Relaxed structures: Fm-3m Al(111) on Pm-3m ScPd3(111)

4 cells of Al(111) on 1 of ScPd3(111), with [01-1] along [10-1]; the film is strained by −0.3% and −0.3% in the plane and +0.4% along its normal. The learned potential PET-MAD placed the film on the substrate, for up to three pairs of terminations. DFT then relaxed up to 6 Å on each side of the interface, with the rest of the substrate held and the rest of the film rigid, and the same atoms of each slab alone.

The interface (24 Al, 18 Pd and 6 Sc atoms), relaxed in r2SCAN+rVV10:
48
Lattice="5.6084 0 0 -2.8042 4.857 0 0 0 38.4" pbc="T T F"
Pd -0.003 1.642 6.682
Pd -1.388 4.039 6.683
Pd 1.379 4.04 6.684
Sc 2.801 1.623 6.757
Pd 1.398 0.812 8.945
Pd 4.206 0.811 8.945
Sc -0.006 3.239 8.916
Pd 2.8 3.243 8.945
Sc 0 0 11.222
Pd 2.804 0 11.222
Pd -1.402 2.429 11.222
Pd 1.402 2.429 11.222
Pd 0 1.619 13.512
Sc 2.804 1.619 13.512
Pd -1.402 4.048 13.512
Pd 1.402 4.048 13.512
Pd 1.428 0.818 15.803
Pd 4.191 0.819 15.799
Sc 0.005 3.236 15.77
Pd 2.811 3.212 15.803
Sc 0.002 0.001 17.806
Pd 2.809 0.025 18.206
Pd 1.423 2.418 18.211
Pd 4.189 2.415 18.206
Al 0.002 3.24 20.141
Al 1.399 0.803 20.26
Al 4.216 0.807 20.262
Al 2.811 3.25 20.26
Al 0.005 1.634 22.528
Al 2.805 1.623 22.531
Al -1.385 4.042 22.524
Al 1.396 4.043 22.528
Al 2.784 0.016 24.839
Al 5.588 0.016 24.839
Al 1.382 2.445 24.839
Al 4.186 2.445 24.839
Al 1.382 0.826 27.145
Al 4.186 0.826 27.145
Al -0.02 3.254 27.145
Al 2.784 3.254 27.145
Al -0.016 1.635 29.446
Al 2.788 1.635 29.446
Al -1.418 4.063 29.446
Al 1.386 4.063 29.446
Al 2.791 0.01 31.768
Al 5.595 0.01 31.768
Al 1.389 2.439 31.768
Al 4.193 2.439 31.768

The slab of Pm-3m ScPd3(111) alone (18 Pd and 6 Sc atoms), relaxed in r2SCAN+rVV10:
24
Lattice="5.6084 0 0 -2.8042 4.857 0 0 0 25.6" pbc="T T F"
Pd -0.003 1.642 7.116
Pd -1.388 4.039 7.116
Pd 1.379 4.04 7.118
Sc 2.801 1.623 7.191
Sc -0.006 3.239 9.349
Pd 1.398 0.812 9.378
Pd 4.206 0.811 9.378
Pd 2.8 3.243 9.379
Sc 0 0 11.656
Pd 2.804 0 11.656
Pd -1.402 2.429 11.656
Pd 1.402 2.429 11.656
Pd 0 1.619 13.945
Sc 2.804 1.619 13.945
Pd -1.402 4.048 13.945
Pd 1.402 4.048 13.945
Pd 1.398 0.809 16.229
Pd 4.203 0.811 16.229
Pd 2.803 3.241 16.229
Sc -0.002 3.239 16.251
Sc 5.599 0.004 18.402
Pd -1.401 2.437 18.491
Pd 1.396 2.431 18.492
Pd -0.008 4.849 18.49

The strained slab of Fm-3m Al(111) alone (24 Al atoms), relaxed in r2SCAN+rVV10:
24
Lattice="5.6084 0 0 -2.8042 4.857 0 0 0 25.6" pbc="T T F"
Al 1.406 0.809 7.024
Al 4.21 0.809 7.024
Al 0.004 3.238 7.024
Al 2.808 3.238 7.024
Al 0.007 1.625 9.346
Al 2.811 1.625 9.346
Al -1.395 4.053 9.346
Al 1.409 4.053 9.346
Al 0.006 0.009 11.647
Al 2.81 0.009 11.647
Al -1.397 2.438 11.647
Al 1.408 2.438 11.647
Al 1.408 0.819 13.953
Al 4.212 0.819 13.953
Al 0.006 3.248 13.953
Al 2.81 3.248 13.953
Al 0.01 1.628 16.254
Al 2.814 1.628 16.254
Al -1.392 4.056 16.254
Al 1.412 4.056 16.254
Al 0.013 0.003 18.576
Al 2.817 0.003 18.576
Al -1.389 2.432 18.576
Al 1.415 2.432 18.576
